Relaxed crystal structures

NiCo2TeO6 (R-3), relaxed in r2SCAN+U:
{"group": "R-3", "cell": {"a": 5.228, "c": 13.853}, "sites": [["Co", "6c", 0, 0, 0.3004], ["Te", "3a", 0, 0, 0], ["Ni", "3b", 0, 0, 0.5], ["O", "18f", -0.0014, 0.3716, 0.2586]]}

Li2CoIO6 (P-1), relaxed in r2SCAN+U:
{"group": "P-1", "cell": {"a": 5.028, "b": 5.077, "c": 5.278, "alpha": 90.96, "beta": 117.58, "gamma": 119.45}, "sites": [["Li", "2i", 0.4281, 0.2124, 0.6472], ["Co", "1a", 0, 0, 0], ["I", "1g", 0, 0.5, 0.5], ["O", "2i", 0.112, 0.8667, 0.7394], ["O", "2i", 0.1358, 0.7499, 0.2708], ["O", "2i", 0.4782, 0.614, 0.7373]]}

Li2CoIO6 (R-3), no spin, relaxed in r2SCAN+U:
{"group": "R-3", "cell": {"a": 5.006, "c": 12.824}, "sites": [["Li", "6c", 0, 0, 0.2868], ["I", "3a", 0, 0, 0], ["Co", "3b", 0, 0, 0.5], ["O", "18f", 0.0013, 0.3757, 0.2533]]}

Li2CoTeO6 (R-3), relaxed in r2SCAN+U:
{"group": "R-3", "cell": {"a": 4.966, "c": 13.057}, "sites": [["Li", "6c", 0, 0, 0.2182], ["Te", "3a", 0, 0, 0], ["Co", "3b", 0, 0, 0.5], ["O", "18f", -0.0009, 0.374, 0.2469]]}

Ca2CoMnO6 (R-3), relaxed in r2SCAN+U:
{"group": "R-3", "cell": {"a": 5.303, "c": 12.624}, "sites": [["Ca", "6c", 0, 0, 0.2495], ["Co", "3a", 0, 0, 0], ["Mn", "3b", 0, 0, 0.5], ["O", "18f", -0.0011, 0.4315, 0.2501]]}

Ca2CoMnO6 (R-3), relaxed in r2SCANh:
{"group": "R-3", "cell": {"a": 5.262, "c": 12.571}, "sites": [["Ca", "6c", 0, 0, 0.2492], ["Co", "3a", 0, 0, 0], ["Mn", "3b", 0, 0, 0.5], ["O", "18f", -0.002, 0.4337, 0.2501]]}

Gd2NiCoO6 (R-3), relaxed in r2SCAN+U:
{"group": "R-3", "cell": {"a": 5.434, "c": 12.664}, "sites": [["Gd", "6c", 0, 0, 0.2477], ["Co", "3a", 0, 0, 0], ["Ni", "3b", 0, 0, 0.5], ["O", "18f", -0.0146, 0.4105, 0.2501]]}

Y2NiCoO6 (R-3), relaxed in r2SCAN+U:
{"group": "R-3", "cell": {"a": 5.409, "c": 12.546}, "sites": [["Y", "6c", 0, 0, 0.2456], ["Co", "3a", 0, 0, 0], ["Ni", "3b", 0, 0, 0.5], ["O", "18f", -0.0165, 0.4029, 0.2495]]}

Y2CoAlO6 (R-3), relaxed in r2SCAN+U:
{"group": "R-3", "cell": {"a": 5.288, "c": 12.533}, "sites": [["Y", "6c", 0, 0, 0.249], ["Co", "3a", 0, 0, 0], ["Al", "3b", 0, 0, 0.5], ["O", "18f", 0.0024, 0.4234, 0.2496]]}

Gd2CuCoO6 (R-3), relaxed in r2SCAN+U:
{"group": "R-3", "cell": {"a": 5.42, "c": 12.634}, "sites": [["Gd", "6c", 0, 0, 0.2481], ["Co", "3a", 0, 0, 0], ["Cu", "3b", 0, 0, 0.5], ["O", "18f", -0.0068, 0.4143, 0.2502]]}

Eu2CuCoO6 (C2/m), relaxed in r2SCAN+U:
{"group": "C2/m", "cell": {"a": 9.233, "b": 5.376, "c": 5.523, "beta": 125.72}, "sites": [["Eu", "4i", 0.2523, 0, 0.766], ["Cu", "2a", 0, 0, 0], ["Co", "2d", 0, 0.5, 0.5], ["O", "4i", 0.256, 0, 0.3444], ["O", "8j", 0.051, 0.25, 0.8028]]}
